Relaxed surfaces of TiC (Fm-3m)

Miller indices refer to the conventional cell with roughly a = 4.3 Å. A slab's termination, or an adsorbate's site, needn't be the most stable one. Unless it was free, the lattice is the bulk crystal's, which may come from another functional.

A (100) slab with Cl added as an adsorbate (C16ClTi16), relaxed in RPBE with the first 16 atoms held:
33
Lattice="6.1652 0 0 0 6.1652 0 0 0 21.2392" pbc="T T F"
C 1.541 1.541 6.059
C 4.624 1.541 6.059
C 1.541 4.624 6.059
C 4.624 4.624 6.059
Ti 0 0 6.183
Ti 3.083 0 6.183
Ti 0 3.083 6.183
Ti 3.083 3.083 6.183
C 0 0 8.28
C 3.083 0 8.28
Ti 1.541 1.541 8.296
Ti 4.624 1.541 8.296
C 0 3.083 8.28
C 3.083 3.083 8.28
Ti 1.541 4.624 8.296
Ti 4.624 4.624 8.296
C 1.541 1.541 10.435
C 4.624 4.624 10.438
Ti 0.013 0.013 10.462
Ti 3.069 0.013 10.462
C 4.624 1.541 10.468
Ti 0.013 3.069 10.462
Ti 3.069 3.069 10.462
C 1.541 4.624 10.468
Ti 4.624 4.624 12.542
Ti 4.624 1.541 12.565
Ti 1.541 4.624 12.565
C 3.101 3.101 12.652
C 6.146 3.101 12.652
C 3.101 6.146 12.652
C 6.146 6.146 12.652
Ti 1.541 1.541 12.842
Cl 1.541 1.541 15.159

A (100) slab with Cl added as an adsorbate (C16ClTi16), relaxed in RPBE with the first 16 atoms held:
33
Lattice="6.1652 0 0 0 6.1652 0 0 0 21.2392" pbc="T T F"
C 1.541 1.541 6.059
C 4.624 1.541 6.059
C 1.541 4.624 6.059
C 4.624 4.624 6.059
Ti 0 0 6.183
Ti 3.083 0 6.183
Ti 0 3.083 6.183
Ti 3.083 3.083 6.183
C 0 0 8.28
C 3.083 0 8.28
Ti 1.541 1.541 8.296
Ti 4.624 1.541 8.296
C 0 3.083 8.28
C 3.083 3.083 8.28
Ti 1.541 4.624 8.296
Ti 4.624 4.624 8.296
Ti 0.022 0 10.447
Ti 3.06 0 10.447
C 4.624 1.555 10.442
C 4.624 4.61 10.442
C 1.541 1.539 10.476
Ti 0.004 3.083 10.455
Ti 3.079 3.083 10.455
C 1.541 4.626 10.476
Ti 4.624 1.53 12.53
Ti 4.624 4.636 12.53
C 3.18 0 12.573
C 6.068 0 12.573
Ti 1.541 1.535 12.671
C 0.033 3.083 12.679
C 3.05 3.083 12.679
Ti 1.541 4.63 12.671
Cl 1.541 0 14.834

A (100) slab with S added as an adsorbate (C16STi16), relaxed in RPBE with the first 16 atoms held:
33
Lattice="6.1652 0 0 0 6.1652 0 0 0 21.2392" pbc="T T F"
C 1.541 1.541 6.059
C 4.624 1.541 6.059
C 1.541 4.624 6.059
C 4.624 4.624 6.059
Ti 0 0 6.183
Ti 3.083 0 6.183
Ti 0 3.083 6.183
Ti 3.083 3.083 6.183
C 0 0 8.28
C 3.083 0 8.28
Ti 1.541 1.541 8.296
Ti 4.624 1.541 8.296
C 0 3.083 8.28
C 3.083 3.083 8.28
Ti 1.541 4.624 8.296
Ti 4.624 4.624 8.296
Ti 0 3.087 10.444
Ti 3.083 3.088 10.435
Ti 3.083 6.164 10.443
C 1.545 1.544 10.464
C 4.62 1.544 10.464
C 1.544 4.622 10.463
C 4.621 4.622 10.463
Ti 0 6.152 10.475
C 0 0.018 12.561
Ti 1.564 1.566 12.557
Ti 4.601 1.566 12.557
C 0 3.048 12.648
Ti 1.559 4.609 12.593
Ti 4.607 4.609 12.593
C 3.083 3.085 12.658
C 3.083 6.155 12.652
S 0 5.883 14.308
